Relaxed surfaces of Te3Cs2Rb6K6Si4F24 (R-3m)

Miller indices refer to the conventional cell with roughly a = 5.9 Å, c = 103.2 Å. A slab's termination, or an adsorbate's site, needn't be the most stable one. Unless it was free, the lattice is the bulk crystal's, which may come from another functional.

A (0001) slab (2 Cs, 24 F, 6 K, 6 Rb, 4 Si and 3 Te atoms), relaxed in r2SCAN:
45
Lattice="5.8661 0 0 -2.933 5.0802 0 0 0 48.2038" pbc="T T F"
Cs 0 0 8.203
Te 0 3.387 9.765
Rb 2.933 1.693 11.113
Rb 0 3.387 13.517
F 1.73 0.999 13.792
F 4.136 0.999 13.792
F 2.933 3.083 13.792
Si 2.933 1.693 14.775
F 2.933 0.309 15.749
F 1.734 2.386 15.749
F 4.132 2.386 15.749
K 0 0 15.865
K 2.933 1.693 18.224
F 0 1.388 18.335
F -1.731 4.386 18.335
F 1.731 4.386 18.335
Si 0 0 19.311
F 1.205 0.696 20.286
F 4.661 0.696 20.286
F 2.933 3.688 20.286
K 0 3.387 20.443
Rb 0 0 22.895
Te 0 3.387 24.102
Rb 2.933 1.693 25.309
K 0 3.387 27.761
F 1.728 0.997 27.918
F 4.138 0.997 27.918
F 2.933 3.085 27.918
Si 2.933 1.693 28.893
F 2.933 0.306 29.869
F 1.731 2.387 29.869
F 4.135 2.387 29.869
K 0 0 29.98
K 2.933 1.693 32.338
F 0 1.385 32.455
F -1.734 4.388 32.455
F 1.734 4.388 32.455
Si 0 0 33.429
F 1.203 0.695 34.412
F 4.663 0.695 34.412
F 2.933 3.691 34.412
Rb 0 3.387 34.686
Rb 0 0 37.091
Te 0 3.387 38.439
Cs 2.933 1.693 40

A (10-17) slab (6 Cs, 72 F, 18 K, 18 Rb, 12 Si and 9 Te atoms), relaxed in r2SCAN:
135
Lattice="5.8661 0 0 -2.933 36.2567 0 0 0 28.6598" pbc="T T F"
Cs 2.933 9.022 7.823
Rb 0 3.394 8.247
Rb 0 14.598 8.292
Rb 0 24.489 8.262
F 2.933 14.926 8.508
F 1.213 0.66 8.614
F 4.653 0.66 8.614
F 1.725 17.021 8.63
F 4.141 17.021 8.63
K 2.933 19.58 8.73
F -1.218 21.834 8.705
F 1.218 21.834 8.705
K 2.933 29.759 8.686
F 0 30.015 8.702
K 0 34.655 8.717
F 2.933 34.832 8.732
F 0 19.751 8.781
F -1.212 32.104 8.758
F 1.212 32.104 8.758
Te 0 10.996 9.178
Te 2.933 5.27 9.27
Te 2.933 26.241 9.417
Si 2.933 16.268 9.541
Si 0 0.019 9.603
Si 0 21.178 9.682
Si 0 31.383 9.689
F 0 1.456 10.524
Cs 0 7.275 10.531
F 1.729 15.524 10.496
F 4.137 15.524 10.496
Rb 2.933 12.748 10.587
F 2.933 17.598 10.611
F 0 22.592 10.626
F -1.736 35.637 10.641
F 1.736 35.637 10.641
Rb 2.933 1.813 10.732
F -1.202 20.518 10.702
F 1.202 20.518 10.702
Rb 0 27.923 10.734
F -1.205 30.673 10.671
F 1.205 30.673 10.671
F 0 32.744 10.719
K 0 17.855 10.818
K 2.933 22.844 10.813
K 2.933 33.019 10.864
Rb 2.933 5.2 13.045
Cs 0 10.692 13.007
Rb 2.933 16.15 13.145
Rb 2.933 26.226 13.098
K 0 0.112 13.154
K 0 21.201 13.179
K 0 31.406 13.187
F 1.73 2.431 13.343
F 4.136 2.431 13.343
F -1.728 23.514 13.338
F 1.728 23.514 13.338
F 2.933 0.353 13.354
F 0 16.519 13.356
F -1.199 18.597 13.352
F 1.199 18.597 13.352
F 2.933 21.441 13.352
F 2.933 31.687 13.362
F -1.731 33.761 13.354
F 1.731 33.761 13.354
Si 2.933 1.737 14.327
Te 0 6.989 14.339
Te 2.933 12.659 14.32
Si 0 17.911 14.333
Si 2.933 22.827 14.322
Te 0 27.952 14.33
Si 2.933 33.078 14.338
F 1.734 1.05 15.307
F 4.132 1.05 15.307
F 2.933 3.129 15.304
F -1.203 17.217 15.317
F 1.203 17.217 15.317
F 0 19.295 15.306
F -1.731 22.144 15.306
F 1.731 22.144 15.306
F 2.933 24.217 15.298
F -1.728 32.39 15.322
F 1.728 32.39 15.322
F 2.933 34.464 15.307
Rb 0 3.498 15.515
K 2.933 19.535 15.505
K 0 24.498 15.473
K 0 34.703 15.481
Rb 0 14.447 15.614
Rb 2.933 29.678 15.562
Cs 2.933 8.956 15.653
K 2.933 1.793 17.841
K 2.933 22.886 17.795
K 2.933 33.061 17.846
Rb 0 17.835 17.928
F 0 23.16 17.941
Rb 0 27.982 17.925
F 0 2.05 18.049
F 1.736 20.268 18.019
F 4.13 20.268 18.019
F -1.205 25.231 17.989
F 1.205 25.231 17.989
F 0 33.312 18.034
F -1.202 35.386 17.958
F 1.202 35.386 17.958
Rb 0 6.9 18.073
Cs 2.933 12.373 18.129
F 2.933 18.192 18.136
F 1.204 4.124 18.164
F 4.662 4.124 18.164
Si 0 24.521 18.971
Si 0 34.727 18.978
Si 0 3.38 19.119
Si 2.933 19.629 19.057
Te 2.933 29.663 19.242
Te 0 14.378 19.39
Te 2.933 8.652 19.482
K 0 0.068 19.929
F 2.933 21.072 19.928
K 0 21.25 19.943
F -1.212 23.8 19.902
F 1.212 23.8 19.902
F 0 36.153 19.879
F 1.208 2.627 20.029
F 4.658 2.627 20.029
F 1.72 18.988 20.046
F 4.146 18.988 20.046
F 0 25.889 19.958
K 2.933 26.146 19.973
F -1.218 34.071 19.955
F 1.218 34.071 19.955
F 0 4.722 20.151
Rb 2.933 5.05 20.368
Rb 2.933 16.254 20.413
Rb 0 31.416 20.398
Cs 0 10.626 20.837

A (11-20) slab (8 Cs, 96 F, 24 K, 24 Rb, 16 Si and 12 Te atoms), relaxed in r2SCAN:
180
Lattice="10.1603 0 0 3.3868 34.2643 0 0 0 27.5901" pbc="T T F"
F 2.393 10.37 8.309
F 11.154 23.895 8.309
F 7.736 3.877 8.448
F 0.971 8.379 8.433
F 12.576 25.885 8.433
F 5.811 30.387 8.448
F 9.18 5.852 8.504
F 4.367 28.412 8.504
Cs 8.502 15.968 8.986
Cs 5.045 18.296 8.986
Rb 8.404 1.276 9.287
Rb 1.802 12.994 9.322
Te 5.107 14.427 9.314
Te 8.44 19.837 9.314
Rb 11.746 21.27 9.322
Rb 5.143 32.988 9.287
Rb 5.025 10.746 9.353
Rb 8.522 23.518 9.353
Te 5.08 0 9.457
Si 1.704 9.43 9.514
F 10.475 10.41 9.537
F 3.072 23.854 9.537
Si 11.843 24.834 9.514
F 9.852 3.838 9.63
Si 8.468 4.826 9.621
K 1.524 6.033 9.645
F 3.082 8.445 9.594
F 10.465 25.819 9.594
K 12.023 28.231 9.645
Si 5.079 29.438 9.621
F 3.696 30.426 9.63
K 5.292 3.534 9.666
F 7.095 5.818 9.715
K 8.675 8.213 9.688
K 4.872 26.052 9.688
F 6.452 28.446 9.715
K 8.255 30.731 9.666
F 2.418 10.463 10.696
F 11.129 23.801 10.696
F 7.778 3.816 10.833
F 1.028 8.511 10.81
F 12.519 25.753 10.81
F 5.769 30.448 10.833
F 9.181 5.759 10.884
F 4.366 28.505 10.884
F 2.709 3.856 11.114
F 4.096 5.794 11.109
F 6.097 8.492 11.082
F 7.481 10.437 11.075
F 6.066 23.827 11.075
F 7.45 25.772 11.082
F 9.452 28.471 11.109
F 10.838 30.408 11.114
Te 10.14 14.447 12.114
Te 3.407 19.817 12.114
Te 0 0 12.185
F 5.373 10.471 12.242
F 8.174 23.794 12.242
F 4.787 3.85 12.342
Si 3.398 4.836 12.32
F 2.011 5.818 12.316
F 8.141 8.501 12.344
Si 6.756 9.485 12.285
Rb 6.738 13.187 12.314
Cs 3.443 15.914 12.313
Cs 10.104 18.35 12.313
Rb 6.809 21.078 12.314
Si 6.791 24.78 12.285
F 5.406 25.763 12.344
F 11.536 28.446 12.316
Si 10.149 29.428 12.32
F 8.76 30.414 12.342
Rb 3.383 1.213 12.383
K 10.157 3.633 12.385
K 6.764 5.991 12.422
K 3.39 8.356 12.363
Rb 10.158 10.766 12.374
Rb 3.389 23.498 12.374
K 10.157 25.909 12.363
K 6.783 28.274 12.422
K 3.39 30.632 12.385
Rb 10.164 33.051 12.383
F 2.692 3.867 13.52
F 4.091 5.821 13.509
F 6.035 8.525 13.479
F 7.432 10.483 13.482
F 6.115 23.781 13.482
F 7.512 25.74 13.479
F 9.456 28.444 13.509
F 10.855 30.397 13.52
F 7.772 3.867 14.07
F 9.171 5.821 14.081
F 0.955 8.525 14.111
F 2.352 10.483 14.108
F 11.195 23.781 14.108
F 12.592 25.74 14.111
F 4.376 28.444 14.081
F 5.775 30.397 14.07
Rb 8.464 1.213 15.207
K 5.076 3.633 15.205
F 9.867 3.85 15.248
K 1.684 5.991 15.168
K 8.47 8.356 15.227
F 3.061 8.501 15.246
Rb 5.078 10.766 15.216
Rb 8.47 23.498 15.216
F 10.486 25.763 15.246
K 5.077 25.909 15.227
K 11.863 28.274 15.168
F 3.68 30.414 15.248
K 8.471 30.632 15.205
Rb 5.084 33.051 15.207
Si 8.478 4.836 15.271
F 7.092 5.818 15.274
Si 1.676 9.485 15.305
F 10.453 10.471 15.348
Rb 1.658 13.187 15.276
Cs 8.523 15.914 15.277
Cs 5.024 18.35 15.277
Rb 11.889 21.078 15.276
F 3.094 23.794 15.348
Si 11.871 24.78 15.305
F 6.456 28.446 15.274
Si 5.069 29.428 15.271
Te 5.08 0 15.405
Te 5.06 14.447 15.476
Te 8.487 19.817 15.476
F 7.789 3.856 16.476
F 9.176 5.794 16.481
F 1.017 8.492 16.508
F 2.401 10.437 16.515
F 11.146 23.827 16.515
F 12.53 25.772 16.508
F 4.371 28.471 16.481
F 5.758 30.408 16.476
F 4.101 5.759 16.706
F 9.446 28.505 16.706
F 2.698 3.816 16.757
F 6.108 8.511 16.78
F 7.439 25.753 16.78
F 10.849 30.448 16.757
F 7.498 10.463 16.894
F 6.049 23.801 16.894
K 10.373 3.534 17.924
F 2.015 5.818 17.875
K 6.605 6.033 17.945
K 3.594 8.213 17.902
K 9.953 26.052 17.902
K 6.943 28.231 17.945
F 11.532 28.446 17.875
K 3.175 30.731 17.924
F 4.771 3.838 17.96
Si 3.388 4.826 17.969
F 8.162 8.445 17.996
F 5.385 25.819 17.996
Si 10.159 29.438 17.969
F 8.776 30.426 17.96
Te 0 0 18.133
Si 6.785 9.43 18.076
F 5.395 10.41 18.053
F 8.152 23.854 18.053
Si 6.763 24.834 18.076
Rb 10.105 10.746 18.237
Rb 3.442 23.518 18.237
Rb 3.324 1.276 18.303
Rb 6.882 12.994 18.268
Te 10.187 14.427 18.276
Te 3.36 19.837 18.276
Rb 6.665 21.27 18.268
Rb 10.223 32.988 18.303
Cs 3.422 15.968 18.604
Cs 10.125 18.296 18.604
F 2.656 3.877 19.142
F 4.1 5.852 19.086
F 9.447 28.412 19.086
F 10.891 30.387 19.142
F 6.051 8.379 19.157
F 7.496 25.885 19.157
F 7.473 10.37 19.281
F 6.074 23.895 19.281

A (0001) slab (4 Cs, 48 F, 12 K, 12 Rb, 8 Si and 6 Te atoms), relaxed in r2SCAN with the first 46 atoms held:
90
Lattice="5.8661 0 0 -2.933 5.0802 0 0 0 82.468" pbc="T T F"
Te 0 3.387 24.102
Rb 2.933 1.693 25.313
K 0 3.387 27.763
F 1.728 0.997 27.922
F 4.139 0.997 27.922
F 2.933 3.085 27.922
Si 2.933 1.693 28.897
F 2.933 0.306 29.873
F 1.731 2.387 29.873
F 4.135 2.387 29.873
K 0 0 29.986
K 2.933 1.693 32.344
F 0 1.385 32.462
F -1.734 4.388 32.462
F 1.734 4.388 32.462
Si 0 0 33.437
F 1.203 0.695 34.42
F 4.663 0.695 34.42
F 2.933 3.691 34.42
Rb 0 3.387 34.691
Rb 0 0 37.101
Te 0 3.387 38.434
Cs 2.933 1.693 40.014
Cs 0 3.387 42.454
Te 2.933 1.693 44.034
Rb 0 0 45.367
Rb 2.933 1.693 47.777
F 0 1.389 48.048
F -1.73 4.386 48.048
F 1.73 4.386 48.048
Si 0 0 49.031
F 1.199 0.692 50.006
F 4.667 0.692 50.006
F 2.933 3.696 50.006
K 0 3.387 50.124
K 0 0 52.482
F -1.202 2.693 52.595
F 1.202 2.693 52.595
F 0 4.774 52.595
Si 0 3.387 53.571
F 0 1.995 54.546
F -1.205 4.083 54.546
F 1.205 4.083 54.546
K 2.933 1.693 54.705
Rb 0 3.387 57.155
Te 2.933 1.693 58.366
Cs 0 0 8.203
Te 0 3.387 9.763
Rb 2.933 1.693 11.11
Rb 0 3.387 13.514
F 1.73 0.999 13.787
F 4.136 0.999 13.787
F 2.933 3.083 13.787
Si 2.933 1.693 14.771
F 2.933 0.309 15.745
F 1.734 2.386 15.745
F 4.132 2.386 15.745
K 0 0 15.862
K 2.933 1.693 18.22
F 0 1.388 18.333
F -1.731 4.386 18.333
F 1.731 4.386 18.333
Si 0 0 19.308
F 1.205 0.696 20.283
F 4.661 0.696 20.283
F 2.933 3.688 20.283
K 0 3.387 20.441
Rb 0 0 22.894
Rb 0 0 59.574
K 2.933 1.693 62.027
F 0 1.392 62.185
F -1.728 4.384 62.185
F 1.728 4.384 62.185
Si 0 0 63.16
F 1.202 0.694 64.135
F 4.664 0.694 64.135
F 2.933 3.692 64.135
K 0 3.387 64.248
K 0 0 66.606
F -1.199 2.694 66.723
F 1.199 2.694 66.723
F 0 4.771 66.723
Si 0 3.387 67.698
F 0 1.998 68.681
F -1.203 4.081 68.681
F 1.203 4.081 68.681
Rb 2.933 1.693 68.954
Rb 0 3.387 71.358
Te 2.933 1.693 72.705
Cs 0 0 74.265
